Relaxed surfaces of NiMoO4 (R-3)

Miller indices refer to the conventional cell with roughly a = 5.1 Å, c = 21.0 Å. A slab's termination, or an adsorbate's site, needn't be the most stable one. Unless it was free, the lattice is the bulk crystal's, which may come from another functional.

A (0001) slab (4 Mo, 4 Ni and 16 O atoms), relaxed in r2SCAN+rVV10+U:
24
Lattice="5.0596 0 0 -2.5298 4.3817 0 0 0 28.7474" pbc="T T F"
O 0 0 7.303
Mo 0 0 8.981
O -0.846 1.474 9.622
O 1.677 2.912 9.622
O -0.83 4.378 9.622
Ni 2.53 1.461 10.782
Ni 0 2.921 10.8
O 3.376 0.011 11.95
O 0.852 1.453 11.95
O 3.362 2.918 11.95
Mo 0 0 12.615
O 0 0 14.306
O 0 2.921 14.442
Mo 0 2.921 16.133
O 1.698 0.003 16.797
O 4.208 1.468 16.797
O 1.684 2.91 16.797
Ni 0 0 17.948
Ni 2.53 1.461 17.965
O 3.383 0.009 19.125
O 0.846 1.447 19.125
O 3.36 2.925 19.125
Mo 0 2.921 19.766
O 0 2.921 21.444

A (0001) slab (6 Mo, 6 Ni and 24 O atoms), relaxed in r2SCAN+rVV10+U with the first 14 atoms held:
36
Lattice="5.0596 0 0 -2.5298 4.3817 0 0 0 35.8951" pbc="T T F"
O 0 0 14.31
O 0 2.921 14.438
Mo 0 2.921 16.128
O 1.701 0.008 16.788
O 4.203 1.469 16.788
O 1.686 2.905 16.788
Ni 0 0 17.929
Ni 2.53 1.461 17.966
O 0.829 1.453 19.107
O -1.686 2.937 19.107
O 0.857 4.373 19.107
Mo 0 2.921 19.767
O 0 2.921 21.457
O 2.53 1.461 21.585
O 0 0 7.306
Mo 0 0 8.983
O -0.846 1.474 9.625
O 1.677 2.912 9.625
O -0.831 4.378 9.625
Ni 2.53 1.461 10.784
Ni 0 2.921 10.802
O 3.376 0.011 11.952
O 0.852 1.452 11.952
O 3.362 2.918 11.952
Mo 0 0 12.618
Mo 2.53 1.461 23.277
O 1.678 0.009 23.943
O 4.213 1.449 23.943
O 1.698 2.924 23.943
Ni 0 0 25.111
Ni 0 2.921 25.093
O 0.831 1.465 26.27
O -1.677 2.93 26.27
O 0.846 4.369 26.27
Mo 2.53 1.461 26.912
O 2.53 1.461 28.59
